Relaxed structures: amorphous SiO2/HfO2 with an oxide layer of 75% Ca and 25% U

Each slab has the added oxide between SiO2 below and HfO2 above. Learned potentials melted, quenched and relaxed it. DFT then relaxed only its middle, for up to 12 steps.

A slab (Ca6Hf24O108Si24U2), relaxed in r2SCAN:
164
Lattice="10.5 0 0 0 10.5 0 0 0 30" pbc="T T F"
O 4.485 0.013 5.254
O 4.401 7.62 5.316
O 4.502 2.638 5.8
O 2.312 8.982 5.894
Si 3.951 9.093 5.852
O 3.802 5.15 5.996
Si 5.057 1.201 6.251
O 6.688 1.162 6.415
O 2.048 3.235 6.628
Si 3.596 3.694 6.644
Si 4.222 6.594 6.597
O 0.42 6.954 7.03
Si 1.615 8.083 7.103
O 8.996 0.065 7.303
O 10.227 4.294 7.253
O 5.656 6.439 7.339
O 4.698 9.013 7.316
O 8.428 6.353 7.529
O 2.917 7.122 7.512
Si 7.608 0.792 7.732
Si 0.862 3.185 7.728
O 4.47 0.941 7.768
Si 9.959 5.845 7.77
O 0.477 1.61 7.911
O 0.916 9.347 7.904
Si 10.395 0.1 8.165
O 4.059 3.789 8.192
Si 6.963 6.134 8.231
O 6.933 4.547 8.522
Si 5.059 10.08 8.464
O 8.03 2.126 8.603
O 6.671 10.283 8.63
O 1.39 3.783 9.155
O 10.498 5.864 9.33
Si 7.084 3.198 9.398
O 6.759 7.026 9.583
O 5.626 2.557 9.666
Si 4.196 3.323 9.716
O 9.981 10.477 9.713
O 4.627 10.021 10.01
Si 0.671 4.694 10.266
O 3.153 2.34 10.471
O 4.37 4.689 10.627
O 8.608 8.445 10.722
O 7.582 3.488 10.909
Si 9.869 9.4 10.895
O 8.587 5.896 10.973
Si 7.622 7.177 10.975
O 0.809 8.679 11.059
O 10.104 3.927 11.211
O 3.034 7.203 11.162
O 1.881 4.983 11.273
Si 5.036 0.147 11.48
Si 3.335 5.611 11.53
Si 8.638 4.46 11.679
O 5.938 1.467 12.01
Si 2.779 1.805 11.994
Si 1.797 7.869 12.04
O 3.562 0.382 12.086
O 1.184 1.474 12.221
O 9.548 10.273 12.224
O 5.977 9.596 12.26
O 6.854 7.14 12.379
O 0.876 6.796 12.847
Ca 5.356 3.776 13.01
O 4.029 5.691 12.966
Si 10.453 0.852 13.074
O 3.355 2.787 13.096
Ca 4.857 7.848 13.146
O 8.231 4.584 13.216
O 2.572 8.735 13.159
O 9.264 1.863 13.507
U 7.198 0.621 13.576
Si 0.903 6.088 14.339
O 0.535 0.007 14.355
O 6.633 2.449 14.44
O 1.22 4.528 14.447
Ca 7.839 6.506 14.417
O 8.384 10.197 14.772
O 5.846 10.34 14.803
Ca 9.572 3.784 14.919
O 9.965 6.357 15.037
Hf 2.133 9.219 15.071
Ca 2.513 2.719 15.23
O 5.58 6.696 15.174
O 1.981 6.995 15.212
O 3.101 0.36 15.458
O 4.56 4.257 15.473
O 0.157 2.197 16.026
O 3.872 8.417 15.984
Hf 9.914 0.298 16.229
O 7.639 4.818 16.247
U 4.05 6.149 16.168
Hf 6.38 3.15 16.354
O 0.754 9.219 16.608
Hf 4.738 10.249 16.583
O 5.031 1.734 16.923
O 7.901 2.033 17.016
O 2.576 5.554 17.303
Ca 0.396 6.948 17.252
O 9.901 4.549 17.477
O 8.615 6.922 17.536
O 8.531 9.958 17.522
O 2.431 2.807 17.604
Si 8.45 5.294 17.612
O 0.342 0.802 17.997
O 5.462 4.091 17.964
Hf 0.452 2.833 18.054
O 5.986 9.418 18.093
O 3.461 10.244 18.186
O 4.7 6.685 18.301
Hf 4.156 2.61 18.585
O 2.469 7.949 18.678
Hf 1.438 9.78 18.708
Hf 7.848 1.034 18.822
Hf 8.116 8.439 18.918
O 7.672 5.016 19.003
Hf 4.482 8.634 19.304
O 10.351 8.637 19.29
Hf 2.499 6.065 19.435
O 6.133 1.812 19.535
O 9.316 2.199 19.492
Hf 5.814 5.513 19.559
O 0.569 5.942 19.584
O 3.813 4.466 19.771
O 1.187 3.178 19.948
O 6.409 7.589 20.025
O 8.314 10.009 20.108
O 1.181 0.243 20.428
O 3.708 1.91 20.41
O 8.893 7.18 20.682
O 3.787 9.69 20.743
O 3.439 7.029 20.936
Hf 0.011 1.907 21.148
Hf 2.755 3.509 21.418
Hf 10.013 8.937 21.444
Hf 5.472 1.644 21.534
Hf 10.187 5.527 21.45
O 6.097 5.511 21.553
O 6.231 10.296 21.688
O 1.686 5.166 21.833
Hf 2.59 0.075 22.068
O 9.78 3.499 22.115
Hf 7.452 7.118 22.15
O 9.738 0.331 22.211
O 1.837 2.003 22.241
O 4.471 3.627 22.343
O 7.259 2.206 22.406
O 1.304 9.13 22.372
O 0.218 7.041 22.62
Hf 2.309 7.199 22.623
O 8.394 8.797 22.767
O 4.306 0.817 22.892
O 8.515 5.54 22.856
Hf 8.028 0.456 23.326
O 3.426 8.931 23.324
Hf 5.346 9.382 23.305
Hf 5.113 5.34 23.366
Hf 8.152 3.583 23.541
O 5.911 7.41 23.476
O 3.359 6.071 23.868
O 6.498 4.341 24.34
O 8.75 1.927 24.445
O 6.585 10.264 24.496

A slab (Ca6Hf24O108Si24U2), relaxed in r2SCAN:
164
Lattice="10.5 0 0 0 10.5 0 0 0 29" pbc="T T F"
O 0.985 2.749 5.17
O 1.237 5.369 5.297
O 4.037 5.784 5.368
O 2.121 0.061 5.544
O 10.129 0.573 5.545
O 2.299 7.861 5.522
O 9.185 4.072 5.753
Si 2.515 6.272 5.845
O 8.583 8.67 5.849
Si 1.067 1.28 5.879
O 7.373 2.01 5.932
Si 0.334 4.105 5.867
O 6.572 4.59 5.856
O 6.233 7.219 5.916
Si 5.492 5.781 6.182
Si 7.741 3.559 6.384
Si 1.964 9.177 6.419
O 6.373 9.893 6.389
Si 7.108 8.425 6.548
Si 9.562 9.841 6.457
Si 7.122 0.737 6.947
O 0.416 9.106 6.969
O 1.441 1.63 7.448
O 8.574 0.166 7.474
O 0.587 4.054 7.468
O 2.531 6.176 7.462
O 5.068 5.57 7.742
O 2.905 9.26 7.745
O 7.752 3.458 8.039
O 3.155 3.699 8.013
O 7.347 8.009 8.108
O 6.284 1.317 8.204
Si 1.657 3.068 8.184
Si 3.575 5.255 8.297
Si 6.842 2.602 9.11
Si 2.538 9.147 9.352
Si 7.602 8.477 9.607
O 1.263 2.757 9.702
O 5.616 3.432 9.706
O 1.311 8.057 9.662
O 3.705 5.361 9.893
O 9.194 8.892 9.908
O 1.951 0.007 9.999
O 3.971 8.741 10.021
O 6.575 9.634 10.008
Ca 10.337 1.197 10.123
O 9.697 6.372 10.206
O 7.944 2.179 10.338
O 7.173 7.135 10.396
Si 10.404 7.836 10.415
Si 4.619 4.274 10.737
O 7.782 4.589 10.802
Si 5.143 9.584 10.795
Si 8.257 6.081 10.932
O 4.638 0.603 10.986
O 3.693 3.128 11.417
Si 8.025 3.235 11.677
U 2.73 1.196 11.781
O 5.373 5.005 11.923
O 0.021 7.97 12.037
O 0.83 1.117 12.22
O 5.491 8.881 12.24
O 9.54 3.531 12.266
O 8.31 6.523 12.513
O 7.094 2.745 12.856
O 3.257 9.907 12.981
Si 9.666 7.171 13.184
Ca 5.877 6.624 13.328
Ca 4.865 3.225 13.488
O 3.038 1.855 13.572
Si 10.219 4.198 13.616
Si 4.766 9.672 13.556
O 10.439 5.844 13.685
O 1.144 3.628 13.918
O 5.622 0.422 14.029
O 9.172 8.182 14.293
O 4.636 5.228 14.576
O 4.794 8.403 14.63
Ca 7.5 1.32 14.665
Ca 1.021 1.488 14.748
O 9.167 3.812 14.833
O 9.508 0.245 14.97
O 7.223 5.54 15.459
Si 9.412 9.24 15.533
Ca 2.12 4.652 15.736
Si 8.145 4.321 15.98
O 6.992 3.13 16.213
O 3.627 10.316 16.246
O 4.002 3.388 16.285
Hf 5.366 4.987 16.331
O 0.268 8.731 16.276
O 0.914 2.936 16.492
O 8.127 9.058 16.52
U 3.838 8.554 16.59
O 3.949 6.648 16.663
O 8.704 4.366 17.52
O 1.528 6.117 17.678
O 6.207 6.315 17.797
O 5.526 8.993 17.88
O 5.763 1.326 18.002
Hf 3.928 2.334 17.994
Hf 0.519 7.827 18.049
Hf 7.345 8.016 18.043
O 2.201 1.144 18.07
O 9.148 6.993 18.064
O 2.38 8.755 18.13
O 9.163 1.696 18.166
Hf 0.659 2.607 18.344
Hf 7.319 2.727 18.393
O 5.384 3.886 18.404
O 2.557 3.645 18.77
O 0.204 9.454 19.288
O 7.583 9.484 19.412
O 0.188 4.218 19.497
Hf 2.034 5.41 19.505
Hf 9.115 5.472 19.459
Hf 9.184 0.262 19.615
Hf 5.792 5.473 19.591
Hf 2.233 10.334 19.596
Hf 5.608 10.454 19.554
O 7.517 4.195 19.782
O 3.901 6.196 19.914
O 4.01 1.47 19.977
O 7.382 1.454 20.045
O 0.433 6.739 20.008
O 7.389 6.786 20.01
O 3.967 9.458 19.973
O 0.473 1.358 20.075
O 2.168 0.265 21.678
O 5.677 0.268 21.676
O 9.178 0.268 21.672
O 2.166 5.517 21.68
O 5.675 5.522 21.676
O 9.172 5.521 21.682
O 2.171 2.789 21.878
O 5.673 2.793 21.868
O 9.171 2.795 21.87
O 2.18 8.042 21.875
O 5.68 8.045 21.866
O 9.183 8.043 21.875
Hf 0.419 1.675 22.161
Hf 3.923 1.677 22.163
Hf 7.425 1.677 22.157
Hf 0.429 6.926 22.168
Hf 3.929 6.928 22.162
Hf 7.429 6.928 22.162
Hf 2.171 4.26 23.263
Hf 5.674 4.262 23.257
Hf 9.172 4.261 23.263
Hf 2.181 9.511 23.264
Hf 5.682 9.51 23.258
Hf 9.182 9.513 23.259
O 0.424 0.3 23.633
O 3.926 0.302 23.631
O 7.434 0.302 23.627
O 0.423 5.55 23.64
O 3.922 5.552 23.629
O 7.42 5.554 23.635
O 0.417 3.109 23.69
O 3.925 3.113 23.688
O 7.421 3.111 23.686
O 0.434 8.358 23.695
O 3.936 8.361 23.69
O 7.429 8.361 23.688

A slab (Ca6Hf24O108Si24U2), relaxed in r2SCAN:
164
Lattice="10.5 0 0 0 10.5 0 0 0 29" pbc="T T F"
O 5.09 1.649 5.221
O 2.459 2.173 5.236
O 3.092 10.142 5.203
O 7.808 2.2 5.486
O 2.63 7.328 5.51
Si 3.602 1.123 5.706
O 6.095 4.151 5.747
O 10.441 2.784 5.801
Si 6.279 2.517 5.938
O 2.141 4.635 5.894
O 9.418 0.23 5.964
O 0.182 6.115 5.956
Si 1.507 3.139 6.133
Si 3.26 8.761 6.054
Si 9.194 1.832 6.262
Si 1.749 6.162 6.286
O 4.846 8.746 6.277
O 8.343 5.433 6.393
O 9.32 8.074 6.521
Si 6.777 5.261 6.738
O 6.265 6.781 6.693
O 7.219 9.412 6.816
Si 9.443 6.507 6.892
Si 8.832 9.543 6.917
Si 6.088 8.315 7.183
O 3.617 1.126 7.337
O 6.202 2.205 7.537
O 2.619 8.9 7.531
O 1.699 2.822 7.728
O 8.988 1.961 7.887
O 1.749 6.509 7.894
O 6.53 4.688 8.238
Si 3.077 2.262 8.364
O 9.324 9.931 8.415
O 4.138 3.494 8.464
O 9.465 6.393 8.524
Si 5.746 3.326 8.615
Si 2.61 7.685 8.606
O 5.972 8.357 8.816
O 3.969 6.852 8.92
Si 9.36 0.902 9.109
O 0.321 1.103 9.721
O 2.822 1.736 9.862
Si 5.245 7.352 9.858
O 1.813 8.072 9.971
Si 9.554 6.002 10.058
O 6.191 3.305 10.187
O 8.246 0.957 10.27
O 6.105 6.08 10.25
O 8.432 4.936 10.438
O 0.638 5.596 10.442
Si 1.49 1.421 10.816
Si 6.846 4.75 10.775
O 9.733 7.439 10.894
Si 0.884 7.19 10.975
O 4.974 8.122 11.275
O 1.006 2.804 11.572
O 1.865 0.279 11.839
Si 8.036 0.509 11.832
O 6.716 10.01 11.822
O 6.556 4.585 12.309
O 1.46 7.135 12.442
Si 5.976 8.726 12.478
O 9.293 10.307 12.541
Ca 5.663 2.58 12.629
O 7.687 1.817 12.709
U 1.069 4.524 12.804
O 2.937 4.285 12.937
O 9.787 5.03 12.9
Ca 2.442 9.133 13.054
O 6.974 7.685 13.19
O 4.802 9.353 13.499
Ca 9.151 8.521 13.746
Ca 7.473 5.399 14.058
Ca 9.45 1.536 14.202
O 0.597 3.189 14.404
O 5.337 1.155 14.725
O 5.775 3.742 14.689
Si 4.606 10.197 14.918
O 1.442 5.528 14.976
O 2.993 10.443 15.019
Ca 3.691 4.749 15.08
O 1.431 8.24 15.118
O 7.74 10.074 15.242
O 10.293 10.407 15.509
Si 5.469 2.508 15.705
O 9.051 5.41 15.68
Si 1.729 6.868 15.924
O 9.198 7.966 16.032
Hf 0.105 4.193 16.102
O 5.054 9.271 16.134
O 3.928 2.798 16.184
O 3.366 6.698 16.17
O 9.304 2.645 16.278
Hf 1.502 9.994 16.368
O 6.452 2.341 16.922
U 8.598 9.635 16.872
O 0.751 6.612 17.205
O 1.547 3.859 17.54
Hf 8.667 6.333 17.46
O 7.196 7.81 17.55
Hf 4.283 8.063 17.534
O 1.794 1.045 17.646
O 7.168 4.743 17.745
O 2.385 8.615 17.703
Hf 8.224 2.883 17.926
O 7.859 0.689 18.012
O 10.431 9.776 18.05
Hf 3.21 2.575 18.07
O 9.622 4.606 18.173
O 5.054 6.625 18.745
O 4.418 1.25 18.787
O 4.129 4.104 18.849
O 9.462 7.457 18.942
O 5.173 9.286 18.899
Hf 0.872 7.819 19.139
O 9.861 2.334 19.221
Hf 5.899 4.67 19.328
Hf 6.154 0.693 19.36
Hf 0.697 0.803 19.356
Hf 0.688 4.193 19.36
Hf 6.576 7.887 19.483
O 6.927 2.689 19.708
O 1.908 2.538 19.844
O 1.579 6.019 19.808
O 7.293 6.06 19.985
O 1.632 9.58 19.97
O 7.42 9.636 19.986
O 0.7 0.841 21.528
O 5.949 0.836 21.54
O 0.695 4.336 21.528
O 5.945 4.331 21.542
O 0.697 7.838 21.53
O 5.946 7.827 21.541
O 3.229 0.835 21.724
O 8.477 0.834 21.733
O 3.224 4.34 21.726
O 8.472 4.331 21.741
O 3.226 7.838 21.726
O 8.475 7.833 21.736
Hf 2.111 2.587 22.007
Hf 7.36 2.581 22.028
Hf 2.11 6.088 22.01
Hf 7.36 6.082 22.028
Hf 2.111 9.588 22.01
Hf 7.363 9.583 22.024
Hf 4.695 0.834 23.12
Hf 9.952 0.835 23.119
Hf 4.693 4.335 23.122
Hf 9.952 4.332 23.12
Hf 4.694 7.834 23.122
Hf 9.95 7.834 23.12
O 0.747 2.587 23.485
O 3.548 2.586 23.537
O 5.99 2.581 23.5
O 0.746 6.085 23.486
O 3.548 6.088 23.541
O 5.991 6.079 23.501
O 8.806 6.085 23.55
O 0.746 9.589 23.485
O 3.547 9.586 23.544
O 5.99 9.583 23.491
O 8.804 9.585 23.55
O 8.805 2.581 23.553

A slab (Ca6Hf24O108Si24U2), relaxed in r2SCAN:
164
Lattice="10.5 0 0 0 10.5 0 0 0 29" pbc="T T F"
O 4.387 8.602 5.215
O 2.157 7.042 5.355
O 7.006 9.18 5.38
O 1.742 9.541 5.433
O 4.971 0.527 5.625
O 9.665 8.575 5.643
Si 2.89 8.423 5.791
Si 5.517 9.542 5.932
O 10.315 5.756 6.035
O 5.868 2.868 6.07
O 2.182 4.626 6.095
O 7.888 6.806 6.139
O 10.125 0.453 6.163
O 8.047 4.34 6.239
Si 8.16 8.385 6.214
Si 1.388 6 6.332
Si 0.329 9.527 6.253
O 3.144 2.26 6.378
Si 4.702 1.822 6.537
O 0.4 2.81 6.553
Si 8.85 5.644 6.704
Si 1.938 3.24 6.858
Si 7.188 3.207 6.961
Si 9.874 1.693 7.135
O 8.286 2.009 7.117
O 3.113 8.473 7.408
O 5.635 9.435 7.545
O 8.072 8.752 7.808
O 0.643 9.047 7.79
O 1.496 6.551 7.864
O 4.987 1.571 8.129
O 8.966 5.626 8.327
Si 1.843 8.073 8.332
O 1.97 3.516 8.443
O 6.578 3.609 8.431
O 10.328 1.296 8.619
Si 6.776 9.222 8.672
O 6.747 7.516 9.245
Si 5.522 2.63 9.274
Si 8.03 6.469 9.524
Ca 9.637 9.296 9.723
Si 2.515 3.514 9.931
O 1.774 8.23 9.902
O 7.189 10.173 9.851
O 4.06 2.896 10.05
Si 10.442 1.88 10.187
O 9.23 2.955 10.284
O 7.506 5.126 10.315
O 9.168 7.268 10.311
O 6.585 2.438 10.502
O 1.409 2.513 10.609
Si 7.781 3.592 10.745
O 2.562 4.92 10.688
O 10.307 0.518 11.057
Ca 0.534 6.821 11.556
O 4.993 0.081 11.864
O 4.842 5.791 11.867
O 2.189 0.148 12.112
Si 3.287 5.306 12.174
O 7.769 3.663 12.352
Ca 3.274 8.656 12.44
Si 0.668 10.376 12.402
Ca 3.44 1.827 12.517
O 2.447 6.548 12.683
O 0.478 8.808 12.653
U 6.649 0.343 12.756
O 9.714 5.5 12.928
O 3.348 3.929 13.052
Si 5.524 6.432 13.233
O 5.49 8.023 13.23
Si 8.284 4.91 13.265
O 7.129 6.045 13.273
O 8.256 9.845 13.273
O 5.824 1.969 13.359
O 0.067 0.748 13.639
O 8.23 1.603 13.658
Si 9.166 0.413 14.467
O 4.839 5.653 14.498
O 2.965 9.41 14.623
O 3.536 1.56 14.771
O 8.353 4.251 14.758
Ca 7.59 8.209 14.753
Ca 10.475 5.402 15.074
O 6.443 10.431 15.054
Hf 7.341 2.657 15.239
U 3.681 3.889 15.333
O 9.676 9.485 15.254
O 1.862 4.094 15.395
Hf 1.044 8.83 15.42
O 1.546 6.927 15.524
Si 3.3 0.19 15.57
O 8.855 1.266 15.742
O 5.441 3.366 15.66
O 8.96 6.892 15.882
O 1.834 0.208 16.331
Si 6.05 9.964 16.568
O 6.202 8.343 16.689
O 4.443 10.427 16.773
O 7.535 3.045 17.228
O 3.726 5.367 17.175
O 3.164 2.707 17.349
O 0.681 8.334 17.343
O 0.009 2.789 17.549
O 0.072 5.58 17.52
Hf 1.932 6.559 17.531
O 3.489 7.919 17.474
O 7.024 0.23 17.632
O 7.011 5.761 17.607
Hf 8.595 1.421 17.843
Hf 8.839 6.622 17.789
Hf 5.251 6.76 17.791
Hf 1.555 1.543 17.896
O 10.208 0.348 18.292
Hf 3.675 3.903 19.017
Hf 6.989 4.098 19.048
Hf 0.116 4.133 19.06
O 1.958 5.137 19.062
Hf 3.552 9.092 19.076
Hf 0.271 9.161 19.096
O 2.103 10.451 19.073
O 5.226 5.235 19.222
O 8.817 5.093 19.255
O 9.138 8.004 19.263
O 5.205 7.942 19.44
O 8.693 2.526 19.516
O 5.379 2.744 19.463
O 1.943 7.868 19.519
O 1.798 2.657 19.56
O 0.104 3.825 21.171
O 3.604 3.826 21.172
O 7.106 3.823 21.172
O 0.112 9.076 21.167
O 3.611 9.071 21.168
O 7.106 9.075 21.17
O 0.105 1.3 21.365
O 3.607 1.298 21.358
O 7.103 1.297 21.363
O 0.101 6.549 21.366
O 3.605 6.546 21.368
O 7.109 6.545 21.36
Hf 1.856 2.415 21.651
Hf 5.354 2.417 21.653
Hf 8.853 2.415 21.653
Hf 1.854 7.662 21.651
Hf 5.358 7.663 21.652
Hf 8.854 7.665 21.651
Hf 3.608 10.327 22.749
Hf 0.1 5.077 22.756
Hf 3.602 5.077 22.758
Hf 7.105 5.079 22.755
Hf 0.107 10.328 22.751
Hf 7.104 10.329 22.754
O 1.853 3.781 23.127
O 5.352 3.785 23.128
O 8.853 3.785 23.127
O 1.859 9.032 23.122
O 5.359 9.034 23.124
O 8.859 9.038 23.119
O 1.859 0.973 23.174
O 5.353 0.978 23.181
O 8.853 0.978 23.18
O 1.849 6.224 23.18
O 5.358 6.226 23.179
O 8.851 6.229 23.186

A slab (Ca6Hf24O108Si24U2), relaxed in r2SCAN:
164
Lattice="10.5 0 0 0 10.5 0 0 0 29" pbc="T T F"
O 2.104 0.169 5.421
O 1.002 2.716 5.358
O 2.278 7.878 5.38
O 9.487 4.816 5.475
O 1.642 5.239 5.487
O 3.65 2.209 5.623
O 10.461 9.365 5.683
Si 0.465 4.179 5.9
Si 2.14 1.703 5.973
Si 1.547 9.244 5.962
O 7.857 9.764 6.029
O 6.905 5.936 6.123
O 4.192 6.049 6.065
Si 2.596 6.413 6.085
O 9.032 7.354 6.066
O 5.622 3.816 6.222
Si 8.516 5.862 6.336
O 6.033 1.217 6.395
Si 9.152 8.893 6.494
Si 4.952 2.414 6.571
Si 5.515 5.344 6.738
Si 6.982 0.121 7.097
O 0.287 3.91 7.49
O 2.01 1.713 7.609
O 2.138 6.531 7.64
O 1.738 9.137 7.565
O 8.753 5.523 7.9
O 6.092 9.52 7.927
O 8.085 0.843 8.081
O 4.447 2.524 8.121
O 9.304 9.105 8.13
O 5.449 5.414 8.374
O 3.814 0.083 8.489
Si 2.284 7.912 8.462
Si 9.769 4.477 8.591
Si 3.244 1.565 8.651
O 3.886 8.082 8.711
Si 4.805 9.402 8.898
Si 8.856 10.318 9.139
O 8.817 3.296 9.196
O 0.06 5.284 9.722
O 1.434 7.648 9.801
Si 5.513 5.145 9.945
O 2.776 1.91 10.136
O 9.889 0.588 10.155
O 7.834 9.657 10.236
O 6.786 1.593 10.313
O 4.04 4.519 10.282
Si 7.763 2.917 10.382
O 5.301 9.81 10.384
O 6.721 4.176 10.473
Si 0.673 6.464 10.649
O 5.611 6.576 10.708
Si 6.624 0.073 10.953
O 1.826 5.619 11.497
O 8.78 2.535 11.621
Si 3.187 4.782 11.616
Si 9.846 1.272 11.686
Si 2.486 1.832 11.705
O 10.17 7.106 11.687
O 0.886 1.799 11.979
O 3.89 8.217 12.026
Si 4.999 7.028 12.172
O 2.958 3.307 12.34
Ca 8.207 8.234 12.309
O 3.193 0.572 12.42
O 6.796 10.438 12.507
O 4.136 5.639 12.624
O 9.533 0.383 12.987
Si 3.318 9.432 13.004
O 6.206 7.356 13.134
O 1.77 9.108 13.259
Ca 0.785 7.179 13.754
O 9.051 7.612 14.22
O 4.307 9.556 14.243
Ca 1.021 0.507 14.278
Ca 7.611 0.76 14.446
O 8.314 4.948 14.384
O 5.044 2.972 14.822
O 1.952 5.306 14.794
U 3.43 4.107 14.894
O 4.872 5.514 15.133
Si 8.804 6.325 15.144
O 2.373 2.429 15.235
Ca 5.592 7.951 15.282
Hf 6.656 4.421 15.428
Ca 4.211 0.717 15.748
O 7.364 2.65 15.893
O 6.754 9.817 15.906
O 2.093 10.046 15.87
O 10.216 6.232 15.977
O 7.369 6.408 16.026
O 2.682 7.279 16.444
O 3.088 4.312 17.22
U 1.518 6.194 17.346
O 5.861 4.48 17.454
O 8.319 0.925 17.714
O 0.522 1.124 17.668
O 3.087 1.128 17.732
O 5.707 1.061 17.688
O 0.527 4.372 17.673
O 5.714 7.915 17.717
O 0.61 8.156 17.724
Hf 1.748 9.937 17.728
O 8.286 4.533 17.793
O 8.318 8.057 17.79
Hf 7.107 9.757 17.86
Hf 7.249 2.647 17.961
Hf 1.873 2.732 18
Hf 7.272 6.335 18.109
O 3.4 6.305 18.867
O 3.405 9.497 18.855
Hf 4.493 4.549 18.959
Hf 4.487 1.03 19.23
Hf 9.72 0.965 19.262
Hf 9.704 4.498 19.287
Hf 4.526 7.945 19.304
Hf 9.758 8.104 19.267
O 8.704 2.725 19.444
O 3.41 2.897 19.361
O 0.7 6.206 19.462
O 8.735 6.3 19.532
O 8.659 9.771 19.496
O 5.886 2.782 19.571
O 5.863 6.157 19.629
O 0.653 9.832 19.642
O 5.824 9.779 19.621
O 0.701 2.786 19.655
O 7.632 1.014 21.24
O 7.635 4.521 21.242
O 7.634 8.013 21.247
O 2.385 1.018 21.252
O 2.389 4.516 21.259
O 2.386 8.011 21.252
O 5.106 1.007 21.44
O 10.361 1.017 21.442
O 5.111 4.51 21.449
O 10.362 4.513 21.446
O 5.109 8.007 21.446
O 10.36 8.015 21.44
Hf 0.979 2.765 21.74
Hf 6.222 2.759 21.724
Hf 0.98 6.264 21.737
Hf 6.228 6.26 21.734
Hf 0.977 9.764 21.732
Hf 6.223 9.759 21.729
Hf 3.641 1.006 22.837
Hf 8.889 1.014 22.826
Hf 3.644 4.507 22.842
Hf 8.889 4.513 22.829
Hf 3.641 8.006 22.837
Hf 8.892 8.014 22.829
O 2.349 2.759 23.215
O 7.597 2.766 23.191
O 2.349 6.266 23.214
O 7.599 6.265 23.208
O 2.35 9.763 23.203
O 7.597 9.77 23.198
O 4.793 2.753 23.259
O 10.037 2.763 23.261
O 4.793 6.256 23.264
O 10.039 6.266 23.255
O 4.792 9.756 23.262
O 10.038 9.764 23.255

A slab (Ca6Hf24O108Si24U2), relaxed in r2SCAN:
164
Lattice="10.5 0 0 0 10.5 0 0 0 29" pbc="T T F"
O 3.56 4.599 5.12
O 1.228 3.155 5.322
O 5.62 2.829 5.446
O 6.222 5.467 5.374
O 1.014 5.761 5.473
O 0.452 0.403 5.717
O 6.392 0.08 5.831
Si 5.069 4.354 5.766
Si 2.032 4.522 5.771
O 8.871 6.285 5.787
O 6.923 8.059 5.895
O 0.21 8.219 5.977
Si 7.275 6.494 6.129
Si 0.953 1.858 6.284
Si 10.4 6.647 6.274
Si 6.131 1.59 6.398
Si 10.399 9.663 6.65
Si 7.186 9.444 6.71
O 8.786 9.761 6.82
O 2.431 1.623 6.893
O 7.603 1.926 6.957
O 10.278 2.245 7.338
O 4.848 4.446 7.373
O 2.263 4.556 7.383
O 5.017 1.381 7.551
O 8.531 4.134 7.713
O 7.056 6.276 7.72
Si 8.781 2.547 7.845
O 0.083 6.417 7.884
Si 3.51 1.493 8.085
O 0.661 9.747 8.095
O 6.623 9.384 8.245
Si 3.548 4.322 8.342
Si 7.683 5.137 8.651
O 2.654 8.058 8.69
O 3.064 0.186 8.894
O 3.448 2.837 8.99
Si 1.969 9.507 9.023
O 3.651 5.571 9.34
O 8.577 2.144 9.392
Si 10.329 6.219 9.483
O 8.927 5.477 9.604
Si 3.587 7.13 9.678
O 5.065 7.785 9.73
O 6.601 4.781 9.789
Si 6.191 8.972 9.752
O 0.934 5.317 10.266
O 9.993 7.538 10.383
O 7.499 8.418 10.502
O 1.628 9.534 10.625
O 5.567 10.236 10.58
Si 8.919 2.448 10.956
O 10.426 3.036 10.998
O 2.833 7.207 11.125
Si 7.044 4.955 11.378
Si 8.633 7.663 11.375
Si 0.959 4.199 11.47
O 2.452 3.55 11.611
O 7.824 3.51 11.652
O 3.617 1.138 11.796
O 8.773 1.125 11.823
O 8.053 6.184 11.802
Si 2.368 8.63 11.796
Si 4.739 10.459 11.981
O 5.689 5.158 12.192
O 3.865 9.109 12.234
Si 2.963 2.38 12.642
O 9.163 8.413 12.678
Ca 10.35 10.346 12.689
O 0.489 4.757 12.933
O 1.401 8.658 13.027
O 5.709 0.128 13.241
Ca 7.185 1.844 13.341
O 1.599 2.02 13.504
U 4.734 6.696 13.473
O 6.294 7.764 13.477
O 4.209 2.796 13.614
O 3.048 6.04 13.635
Ca 0.182 6.965 13.753
O 9.251 2.675 14.361
Hf 0.612 3.477 14.637
O 5.353 5.31 14.973
O 4.313 8.185 14.989
Hf 6.27 9.398 15.039
O 7.736 0.341 15.178
O 6.391 2.83 15.385
O 2.603 3.714 15.466
U 4.48 3.417 15.636
O 0.473 5.475 15.753
O 0.258 8.131 15.813
Hf 8.367 2.355 16.162
O 7.274 8.177 16.18
O 0.097 2.853 16.479
O 5.013 10.1 16.496
Si 0.681 6.849 16.664
Ca 9.041 9.47 16.694
O 8.388 4.216 16.906
Ca 6.715 5.813 16.893
Hf 3.748 8.401 16.905
O 4.484 4.609 17.232
O 2.228 6.947 17.255
O 8.886 1.051 17.586
O 3.125 1.909 17.816
Hf 10.27 4.348 17.751
O 10.079 6.575 17.897
O 4.932 7.166 17.857
O 5.889 2.18 18.027
Hf 4.669 0.595 18.335
O 3.077 9.621 18.276
O 1.763 4.438 18.639
Hf 3.497 5.555 18.72
O 6.456 5.015 19.071
O 9.863 9.543 19.117
O 9.81 3.179 19.159
O 5.774 9.576 19.207
Hf 9.389 1.284 19.482
Hf 2.47 2.624 19.519
Hf 6.025 3.272 19.698
Hf 5.849 7.75 19.712
Hf 9.596 7.712 19.687
O 4.042 3.976 19.803
O 0.914 1.275 20.137
O 7.72 7.145 20.107
Ca 1.812 9.454 20.065
O 4.103 1.406 20.177
O 7.606 1.732 20.213
O 4.119 6.814 20.212
O 0.804 7.124 20.261
O 2.428 2.873 21.85
O 5.931 2.877 21.847
O 2.444 8.122 21.843
O 5.937 8.126 21.843
O 9.43 8.127 21.849
O 9.422 2.879 21.851
O 2.433 0.347 22.039
O 9.435 0.349 22.041
O 5.937 0.35 22.038
O 2.436 5.595 22.042
O 5.936 5.598 22.045
O 9.436 5.601 22.052
Hf 0.684 1.463 22.332
Hf 4.184 1.464 22.327
Hf 7.684 1.469 22.33
Hf 0.689 6.71 22.332
Hf 4.188 6.713 22.329
Hf 7.685 6.716 22.335
Hf 2.434 4.127 23.435
Hf 5.933 4.127 23.435
Hf 9.432 4.128 23.439
Hf 2.438 9.375 23.428
Hf 5.937 9.378 23.427
Hf 9.436 9.38 23.433
O 0.678 2.831 23.805
O 4.183 2.833 23.802
O 7.677 2.835 23.808
O 0.693 8.081 23.799
O 4.192 8.084 23.8
O 7.682 8.086 23.807
O 0.686 0.022 23.858
O 4.185 0.026 23.852
O 7.688 0.029 23.855
O 0.688 5.273 23.865
O 4.182 5.276 23.86
O 7.683 5.278 23.864
